Relaxed structures: F-43m ZnS(110) on Fm-3m CaF2(110)

1 cell of ZnS(110) on 1 of CaF2(110), with [1-10] along [1-10]; the film is strained by +1.1% and +1.1% in the plane and −0.7% along its normal. The learned potential PET-MAD placed the film on the substrate, for up to three pairs of terminations. DFT then relaxed up to 6 Å on each side of the interface, with the rest of the substrate held and the rest of the film rigid, and the same atoms of each slab alone.

The strained slab of F-43m ZnS(110) alone (10 S and 10 Zn atoms), relaxed in r2SCAN+rVV10:
20
Lattice="3.8374 0 0 0 5.4269 0 0 0 30.24" pbc="T T F"
S 3.83 1.809 6.529
Zn 1.91 2.853 7.081
Zn 3.834 0.523 8.447
S 1.914 4.606 8.537
S 3.833 1.878 10.391
Zn 1.916 3.226 10.432
Zn 3.835 0.524 12.292
S 1.915 4.61 12.292
S 3.834 1.897 14.178
Zn 1.916 3.238 14.178
Zn 3.835 0.524 16.065
S 1.915 4.61 16.064
S 3.834 1.897 17.95
Zn 1.916 3.238 17.951
Zn 3.835 0.518 19.81
S 1.915 4.595 19.853
S 3.833 1.897 21.708
Zn 1.916 3.238 21.795
Zn 3.83 0.145 23.16
S 1.912 4.527 23.711
